Relaxed structures from a DFT study of the aqueous equilibrium C3H8NO3⁺ ⇌ C3H7NO3 + H⁺; ligand, in any protonation state: L-serinate

They can include metastable forms and fragments. Learned potentials proposed many of the starting structures.

A dissolved species (3 C, 8 H, 1 N and 3 O atoms, charge +1, singlet), relaxed in B3LYP-D4 in a continuum of water:
15
pbc="F F F"
N 1.272 -0.561 -0.809
C 0.044 -0.556 0.032
C 0.296 0.233 1.326
O 0.715 1.562 1.079
C -1.112 -0.024 -0.806
O -0.98 0.398 -1.936
O -2.259 -0.083 -0.148
H 1.132 -1.067 -1.694
H 2.05 -1.016 -0.309
H -0.183 -1.598 0.301
H 1.107 -0.268 1.874
H -0.614 0.192 1.943
H 1.57 0.398 -1.043
H -0.053 2.124 0.892
H -2.985 0.266 -0.702

A dissolved species (3 C, 8 H, 1 N and 3 O atoms, charge +1, singlet), relaxed in B3LYP-D4 in a continuum of water:
15
pbc="F F F"
N -0.727 1.379 0.36
C -0.489 -0.088 0.257
C -0.237 -0.491 -1.191
O 0.959 0.138 -1.623
C 0.661 -0.451 1.19
O 0.884 -1.755 1.208
O 1.279 0.368 1.837
H -1.548 1.651 -0.2
H 0.08 1.921 0.017
H -1.395 -0.598 0.612
H -1.101 -0.175 -1.8
H -0.164 -1.589 -1.235
H 1.074 -0.017 -2.573
H -0.903 1.671 1.331
H 1.626 -1.963 1.81

A dissolved species (3 C, 8 H, 1 N and 3 O atoms, charge +1, singlet), relaxed in B3LYP-D4 in a continuum of water:
15
pbc="F F F"
N 0.342 -0.093 1.447
C 0.599 0.038 -0.016
C 0.212 -1.263 -0.732
O -1.138 -1.624 -0.508
C -0.096 1.259 -0.608
O -0.793 1.957 0.278
O 0.003 1.539 -1.783
H 0.903 -0.863 1.841
H -0.649 -0.303 1.64
H 1.68 0.197 -0.147
H 0.838 -2.073 -0.329
H 0.439 -1.148 -1.802
H -1.719 -1.121 -1.1
H -1.208 2.734 -0.147
H 0.587 0.762 1.966

A dissolved species (3 C, 8 H, 1 N and 3 O atoms, charge +1, singlet), relaxed in B3LYP-D4 in a continuum of water:
15
pbc="F F F"
N -0.439 1.05 -0.832
C -0.101 0.183 0.333
C -0.626 -1.243 0.083
O -2.011 -1.234 -0.19
C 1.388 0.178 0.639
O 1.837 -0.394 1.609
O 2.114 0.838 -0.254
H -1.454 1.003 -1.01
H -0.196 2.036 -0.667
H -0.612 0.611 1.208
H -0.38 -1.856 0.963
H -0.122 -1.669 -0.798
H 0.039 0.748 -1.694
H -2.5 -1.056 0.63
H 3.063 0.804 -0.02

A dissolved species (3 C, 8 H, 1 N and 3 O atoms, charge +1, singlet), relaxed in B3LYP-D4 in a continuum of water:
15
pbc="F F F"
N 0.265 -0.387 -1.329
C -0.342 -0.18 0.016
C 0.697 -0.488 1.109
O 1.218 -1.793 0.964
C -0.92 1.217 0.18
O -0.706 2.005 -0.865
O -1.512 1.547 1.185
H 1.036 0.272 -1.514
H -0.424 -0.283 -2.087
H -1.179 -0.889 0.101
H 0.218 -0.339 2.088
H 1.543 0.211 1.019
H 0.548 -2.441 1.235
H 0.654 -1.34 -1.388
H -1.096 2.889 -0.714

A dissolved species (3 C, 8 H, 1 N and 3 O atoms, charge +1, singlet), relaxed in B3LYP-D4 in a continuum of water:
15
pbc="F F F"
N 0.037 -0.718 -1.288
C -0.502 -0.323 0.047
C 0.504 -0.654 1.143
O 1.675 0.11 0.908
C -0.91 1.147 0.078
O -0.673 1.785 -1.06
O -1.407 1.649 1.062
H 0.916 -0.226 -1.508
H -0.63 -0.523 -2.048
H -1.414 -0.914 0.217
H 0.715 -1.736 1.115
H 0.041 -0.412 2.114
H 2.369 -0.173 1.522
H 0.237 -1.729 -1.307
H -0.959 2.718 -0.998

A dissolved species with 12 outer waters (3 C, 32 H, 1 N and 15 O atoms, charge +1, singlet), relaxed in B3LYP-D4 in a continuum of water:
51
pbc="F F F"
N -1.091 0.931 0.26
C -1.505 -0.388 0.785
C -2.106 -1.281 -0.309
O -1.163 -1.691 -1.287
C -0.338 -1.049 1.511
O -0.643 -2.221 2.001
O 0.762 -0.521 1.615
H -1.896 1.418 -0.206
H -0.307 0.86 -0.429
H -2.297 -0.218 1.532
H -2.941 -0.741 -0.782
H -2.513 -2.178 0.178
H -1.165 -1.056 -2.042
H -0.783 1.567 1.022
H 0.188 -2.694 2.428
O 1.605 -1.888 -1.179
H 1.839 -2.329 -2.01
H 0.62 -1.933 -1.134
O -0.201 4.256 -0.412
H -0.862 3.777 -0.937
H -0.308 3.906 0.503
O 3.061 -3.091 0.835
H 3.772 -2.466 1.041
H 2.529 -2.646 0.13
O -2.852 2.126 -3.562
H -2.138 1.442 -3.541
H -2.449 2.9 -3.984
O -3.222 2.359 -0.872
H -3.175 3.291 -0.608
H -3.115 2.361 -1.858
O 1.031 0.817 -1.648
H 1.495 -0.025 -1.454
H 1.626 1.57 -1.429
O 1.378 -3.405 2.954
H 2.037 -3.33 2.216
H 1.19 -4.368 3.059
O 0.749 -6.066 3.313
H 0.472 -6.499 2.49
H 1.494 -6.601 3.629
O -0.96 0.167 -3.305
H -0.157 0.521 -2.844
H -0.643 -0.211 -4.139
O 2.248 3.099 -0.796
H 1.407 3.622 -0.739
H 2.899 3.665 -1.237
O -0.215 3.015 2.053
H -0.486 3.293 2.941
H 0.723 2.704 2.12
O 2.24 1.896 1.728
H 2.369 2.294 0.839
H 1.798 1.039 1.565

A dissolved species with 12 outer waters (3 C, 32 H, 1 N and 15 O atoms, charge +1, singlet), relaxed in B3LYP-D4 in a continuum of water:
51
pbc="F F F"
N -2.218 1.236 0.113
C -2.202 -0.24 0.219
C -1.924 -0.91 -1.13
O -0.614 -0.661 -1.601
C -1.235 -0.663 1.322
O -1.075 -1.957 1.393
O -0.695 0.15 2.064
H -2.898 1.549 -0.619
H -1.288 1.64 -0.134
H -3.206 -0.56 0.543
H -2.671 -0.556 -1.857
H -2.063 -1.993 -1.002
H -0.614 0.025 -2.313
H -2.502 1.668 1.017
H -0.485 -2.248 2.188
O 4.178 -3.681 1.435
H 3.722 -3.085 2.08
H 3.942 -4.579 1.712
O 1.991 1.648 -2.154
H 1.302 1.449 -2.822
H 2.128 0.789 -1.689
O 0.097 2.78 -0.562
H 0.467 3.352 0.126
H 0.87 2.407 -1.063
O 3.305 -3.037 -1.077
H 3.602 -3.323 -0.175
H 2.721 -3.747 -1.386
O 2.15 0.249 1.85
H 2.122 -0.081 0.915
H 1.206 0.296 2.096
O -1.517 3.492 -2.637
H -1.35 4.363 -3.028
H -0.933 3.423 -1.841
O 2.871 -1.973 3.147
H 3.336 -1.754 3.969
H 2.677 -1.101 2.697
O -0.404 1.176 -3.584
H -0.862 2.033 -3.411
H -0.632 0.919 -4.49
O 1.964 -0.684 -0.691
H 1.013 -0.81 -0.915
H 2.415 -1.548 -0.861
O 0.3 -2.794 3.384
H 1.261 -2.543 3.346
H 0.283 -3.764 3.404
O -2.8 2.14 2.78
H -2.606 3.066 2.992
H -2.002 1.651 3.046
O -3.883 2.311 -1.911
H -3.116 2.809 -2.282
H -4.127 1.674 -2.601

A dissolved species with 12 outer waters (3 C, 32 H, 1 N and 15 O atoms, charge +1, singlet), relaxed in B3LYP-D4 in a continuum of water:
51
pbc="F F F"
N -0.89 0.535 0.979
C -1.081 -0.901 1.284
C -1.448 -1.723 0.04
O -0.39 -1.839 -0.894
C 0.152 -1.438 2
O 0.061 -2.714 2.277
O 1.11 -0.726 2.274
H -1.742 0.917 0.508
H -0.067 0.713 0.367
H -1.926 -0.981 1.986
H -2.333 -1.264 -0.43
H -1.729 -2.73 0.378
H -0.443 -1.104 -1.558
H -0.753 1.088 1.86
H 0.908 -3.096 2.709
O -2.784 1.408 -2.864
H -2.69 2.264 -3.309
H -1.875 1.009 -2.865
O 1.113 -0.706 -4.748
H 0.645 -1.396 -5.242
H 1.859 -1.175 -4.293
O -0.371 0.216 -2.653
H 0.272 0.721 -2.105
H 0.139 -0.096 -3.445
O 3.536 -1.93 1.716
H 2.822 -1.352 2.063
H 4.369 -1.48 1.925
O 1.375 1.104 -0.735
H 2 1.836 -0.629
H 1.907 0.271 -0.726
O 2.212 -3.755 3.277
H 2.287 -4.688 3.023
H 2.897 -3.279 2.752
O 3.179 -1.852 -3.364
H 2.924 -1.776 -2.41
H 3.288 -2.802 -3.523
O 2.357 -1.451 -0.799
H 2.842 -1.706 0.016
H 1.425 -1.745 -0.677
O -1.192 4.568 2.426
H -1.932 4.467 1.773
H -0.45 4.922 1.912
O -0.68 2.042 3.328
H -0.819 2.979 3.035
H 0.205 2.024 3.722
O -3.222 1.629 -0.214
H -3.116 1.568 -1.203
H -4.027 1.13 -0.007
O -3.303 4.203 0.737
H -3.293 3.292 0.352
H -3.33 4.8 -0.026
